Relaxed surfaces of Ac2O3 (C2/m)

Miller indices refer to the conventional cell with roughly a = 14.9 Å, b = 4.0 Å, c = 21.9 Å, beta = 93.7°. A slab's termination, or an adsorbate's site, needn't be the most stable one. Unless it was free, the lattice is the bulk crystal's, which may come from another functional.

A (10-1) slab (28 Ac and 42 O atoms), relaxed in r2SCAN with the first 30 atoms held:
70
Lattice="3.9872 0 0 0 25.6494 0 0 0 28.117" pbc="T T F"
O 1.994 6.41 11.726
O 0 10.164 12.031
Ac 1.994 0.67 12.334
Ac 0 7.68 12.381
Ac 0 15.306 12.39
Ac 1.994 19.228 12.443
Ac 1.994 11.753 12.521
Ac 0 22.826 12.538
O 0 2.414 12.7
Ac 1.994 4.245 12.773
O 1.994 16.814 12.937
O 0 20.455 13.187
O 1.994 24.093 13.233
O 0 13.006 13.42
O 0 5.493 13.886
O 1.994 8.47 14.231
O 1.994 0.957 14.697
O 0 15.519 14.884
O 1.994 19.157 14.93
O 0 22.798 15.18
Ac 0 9.718 15.344
O 1.994 11.549 15.417
Ac 0 2.21 15.596
Ac 1.994 16.786 15.579
Ac 1.994 6.283 15.736
Ac 0 20.384 15.674
Ac 1.994 24.306 15.727
Ac 0 13.292 15.783
O 1.994 3.798 16.086
O 0 7.552 16.392
O 0 12.416 8.307
O 0 4.769 8.52
O 1.994 19.468 8.536
O 0 23.102 8.619
Ac 1.994 13.571 8.957
O 1.994 1.041 9.2
O 0 15.772 9.156
Ac 0 20.735 9.247
Ac 1.994 5.987 9.276
Ac 1.994 17.296 9.426
Ac 1.994 24.261 9.355
Ac 0 2.562 9.457
Ac 0 10.222 9.494
O 0 7.761 9.769
O 1.994 11.321 10.086
O 1.994 3.743 10.485
O 0 18.491 10.695
O 1.994 21.778 10.854
O 0 25.043 11.161
O 1.994 14.063 11.328
O 0 25.549 16.789
O 1.994 14.569 16.957
O 0 17.834 17.263
O 1.994 21.121 17.422
O 0 10.22 17.632
O 0 2.641 18.031
O 1.994 6.202 18.348
Ac 1.994 3.74 18.623
Ac 1.994 11.401 18.66
Ac 0 22.316 18.691
Ac 0 7.976 18.841
Ac 0 15.351 18.762
O 0 12.921 18.917
Ac 1.994 18.877 18.87
O 1.994 23.84 18.961
Ac 0 0.391 19.161
O 1.994 16.51 19.498
O 1.994 9.194 19.597
O 0 20.144 19.581
O 1.994 1.547 19.81

A (403) slab (56 Ac and 84 O atoms), relaxed in r2SCAN with the first 58 atoms held:
140
Lattice="3.9872 0 0 -1.9936 50.4102 0 0 0 28.392" pbc="T T F"
O 0 13.986 11.817
O 0 3.239 12.093
O 1.994 7.106 12.202
O 1.994 17.842 12.232
Ac 0 19.801 12.324
Ac 0 9.109 12.388
Ac 1.994 37.461 12.403
Ac 1.994 48.659 12.427
Ac 1.994 12.598 12.49
Ac 1.994 26.794 12.48
Ac 0 41.236 12.525
Ac 1.994 1.758 12.646
O 0 46.702 12.585
Ac 0 16.2 12.691
Ac 0 30.396 12.681
Ac 1.994 44.745 12.744
Ac 0 5.533 12.768
Ac 1.994 23.193 12.847
Ac 1.994 33.885 12.783
O 0 25.152 12.939
O 0 35.888 12.969
O 1.994 39.755 13.078
O 1.994 29.008 13.354
O 0 43.53 13.526
O 0 21.954 13.572
O 0 32.703 13.586
O 0 0.558 13.711
O 0 11.41 13.652
O 1.994 15.047 14.05
O 1.994 4.596 14.342
O 0 8.233 14.74
O 0 19.085 14.681
O 1.994 37.35 14.806
O 1.994 48.099 14.82
O 1.994 26.523 14.866
O 0 41.045 15.038
O 0 30.298 15.314
O 1.994 34.166 15.423
O 1.994 44.901 15.453
Ac 0 46.86 15.545
Ac 0 14.11 15.625
Ac 0 25.308 15.648
Ac 0 36.168 15.609
Ac 0 3.443 15.701
Ac 1.994 17.885 15.746
Ac 1.994 39.657 15.711
O 1.994 23.351 15.807
Ac 1.994 7.045 15.902
Ac 1.994 28.817 15.867
Ac 0 43.259 15.912
Ac 0 10.534 16.004
Ac 0 21.394 15.965
Ac 0 32.592 15.989
Ac 1.994 50.252 16.068
O 1.994 1.801 16.16
O 1.994 12.536 16.19
O 0 16.404 16.3
O 0 5.657 16.575
O 0 0.92 8.393
O 1.994 15.578 8.507
O 0 22.881 8.523
O 0 33.632 8.468
O 0 44.387 8.515
O 1.994 4.649 8.581
O 1.994 37.278 8.676
O 1.994 26.55 9.016
O 0 30.25 9.052
O 0 40.956 9.127
Ac 1.994 43.172 9.116
Ac 1.994 10.421 9.209
Ac 1.994 21.73 9.216
Ac 1.994 32.513 9.164
Ac 0 50.257 9.17
Ac 0 14.438 9.267
Ac 0 35.916 9.32
Ac 0 3.178 9.377
Ac 1.994 39.475 9.444
Ac 1.994 6.633 9.527
O 0 9.118 9.494
O 0 19.51 9.545
Ac 0 25.118 9.49
Ac 1.994 28.869 9.526
Ac 1.994 17.809 9.6
O 1.994 12.62 9.737
Ac 0 46.496 9.743
O 1.994 48.192 9.731
O 1.994 1.989 10.25
O 0 5.817 10.421
O 0 16.545 10.373
O 1.994 45.243 10.42
O 1.994 23.908 10.511
O 1.994 34.732 10.459
O 0 38.346 10.873
O 0 27.941 11.158
O 1.994 10.263 11.528
O 1.994 21.065 11.543
O 1.994 31.599 11.468
O 1.994 42.442 11.456
O 0 49.859 11.641
O 1.994 20.194 16.751
O 0 48.989 16.849
O 1.994 9.38 16.864
O 0 27.611 16.936
O 0 38.454 16.924
O 1.994 42.112 17.234
O 1.994 31.707 17.519
O 0 35.321 17.933
O 0 46.146 17.881
O 0 3.098 18.019
O 0 13.826 17.971
O 0 24.81 17.972
O 1.994 17.654 18.142
Ac 1.994 23.557 18.65
O 1.994 7.023 18.655
O 0 21.861 18.661
O 0 0.133 18.847
Ac 1.994 1.834 18.792
O 0 10.525 18.898
Ac 1.994 13.01 18.865
Ac 0 30.578 18.948
Ac 0 41.185 18.866
Ac 1.994 44.935 18.902
Ac 0 16.465 19.015
Ac 0 5.204 19.125
Ac 1.994 34.137 19.072
Ac 1.994 9.222 19.183
Ac 1.994 19.796 19.222
Ac 0 37.54 19.228
Ac 0 48.323 19.176
Ac 0 26.881 19.276
O 1.994 29.097 19.265
O 1.994 39.803 19.34
O 0 43.504 19.376
O 0 32.776 19.716
O 1.994 14.994 19.811
O 1.994 4.065 19.885
O 1.994 25.666 19.877
O 1.994 36.421 19.924
O 1.994 47.172 19.869
O 0 18.723 19.999

A (201) slab (28 Ac and 42 O atoms), relaxed in r2SCAN with the first 29 atoms held:
70
Lattice="3.9872 0 0 -1.9936 23.5721 0 0 0 29.6147" pbc="T T F"
O 1.994 5.948 12.165
Ac 0 21.027 12.334
O 0 12.793 12.412
Ac 1.994 1.072 12.462
O 1.994 22.955 12.692
O 1.994 19.7 12.882
Ac 0 4.613 13.154
O 1.994 3.146 13.63
O 1.994 16.707 13.589
Ac 1.994 8.055 13.731
Ac 1.994 11.65 13.844
O 0 10.014 14.19
O 0 6.775 14.365
Ac 0 15.373 14.48
O 1.994 0.477 14.788
O 1.994 13.83 14.826
Ac 1.994 18.819 15.177
O 0 20.779 15.287
Ac 1.994 22.739 15.398
O 0 4.156 15.748
O 0 17.509 15.786
Ac 1.994 2.613 16.094
O 1.994 11.211 16.209
O 1.994 7.973 16.385
Ac 0 6.336 16.73
Ac 0 9.931 16.843
O 0 14.84 16.944
O 0 1.279 16.985
Ac 1.994 13.373 17.421
O 1.994 21.316 7.998
Ac 0 16.168 8.446
Ac 0 20.063 8.543
O 1.994 17.942 8.609
O 1.994 14.868 8.754
O 1.994 1.297 8.968
Ac 1.994 23.374 9.255
O 0 8.307 9.41
O 0 4.94 9.557
Ac 1.994 3.486 9.814
Ac 1.994 7.102 9.961
O 0 22.064 10.12
O 1.994 11.792 10.188
Ac 0 10.414 10.592
O 0 15.835 10.811
O 0 19.108 10.77
Ac 1.994 13.952 10.989
O 0 2.372 11.301
Ac 1.994 17.75 11.354
O 1.994 9.094 11.537
O 1.994 21.875 17.721
O 1.994 18.638 17.768
O 1.994 5.268 18.146
Ac 0 17.059 18.088
O 0 12.009 18.435
Ac 0 20.602 18.381
O 0 8.766 19.029
Ac 0 0.274 19.215
Ac 0 3.948 19.388
O 1.994 2.438 19.493
O 1.994 15.862 19.61
O 0 22.597 19.728
Ac 1.994 7.427 20
O 0 18.751 20.185
O 0 6.004 20.469
Ac 0 10.761 20.597
Ac 0 14.387 20.794
O 1.994 12.956 20.967
O 1.994 9.569 21.155
Ac 1.994 17.725 21.272
O 0 16.391 21.97

A (20-1) slab (28 Ac and 42 O atoms), relaxed in r2SCAN with the first 24 atoms held:
70
Lattice="3.9872 0 0 1.9936 22.6562 0 0 0 29.652" pbc="T T F"
Ac 1.994 1.489 12.522
O 3.987 2.9 12.835
Ac 3.987 11.126 13.048
O 1.994 12.528 13.323
Ac 1.994 20.664 13.437
O 3.987 5.722 13.539
O 1.994 15.448 13.818
O 3.987 22.05 13.808
Ac 1.994 7.177 14.052
O 3.987 8.838 14.079
Ac 3.987 16.883 14.481
O 1.994 18.485 14.585
O 1.994 2.2 15.067
Ac 3.987 3.801 15.171
O 3.987 11.846 15.573
Ac 1.994 13.508 15.6
O 1.994 5.236 15.834
O 1.994 21.291 15.844
O 3.987 14.963 16.113
Ac 1.994 0.021 16.215
O 1.994 8.156 16.329
Ac 3.987 9.559 16.604
O 3.987 17.785 16.817
Ac 1.994 19.196 17.13
O 3.987 3.853 7.639
Ac 1.994 5.19 8.148
Ac 3.987 15.412 8.624
O 1.994 0.621 8.674
O 1.994 16.817 8.81
O 1.994 13.899 8.883
Ac 3.987 1.886 8.975
O 3.987 10.165 9.014
O 3.987 6.419 9.057
Ac 1.994 11.489 9.455
O 1.994 19.981 9.641
Ac 3.987 21.232 9.996
O 1.994 3.571 10.116
Ac 3.987 8.354 10.577
Ac 1.994 17.956 10.853
O 3.987 12.744 11.043
O 3.987 16.068 11.014
O 3.987 0.127 11.271
Ac 3.987 4.938 11.363
O 1.994 6.656 11.401
O 1.994 9.871 11.359
Ac 1.994 14.277 11.692
O 3.987 19.392 11.909
O 3.987 1.293 17.743
Ac 1.994 6.407 17.96
O 1.994 10.814 18.293
O 1.994 14.029 18.251
Ac 3.987 15.747 18.289
O 3.987 20.558 18.381
O 3.987 4.616 18.638
O 3.987 7.941 18.609
Ac 1.994 2.729 18.799
Ac 3.987 12.33 19.076
O 1.994 17.113 19.536
Ac 1.994 22.109 19.656
O 1.994 0.704 20.011
Ac 1.994 9.196 20.197
O 3.987 10.519 20.638
O 3.987 14.266 20.595
Ac 3.987 18.799 20.677
O 1.994 3.868 20.842
O 1.994 6.785 20.769
Ac 3.987 5.272 21.028
O 1.994 20.063 20.978
Ac 1.994 15.495 21.504
O 3.987 16.831 22.013
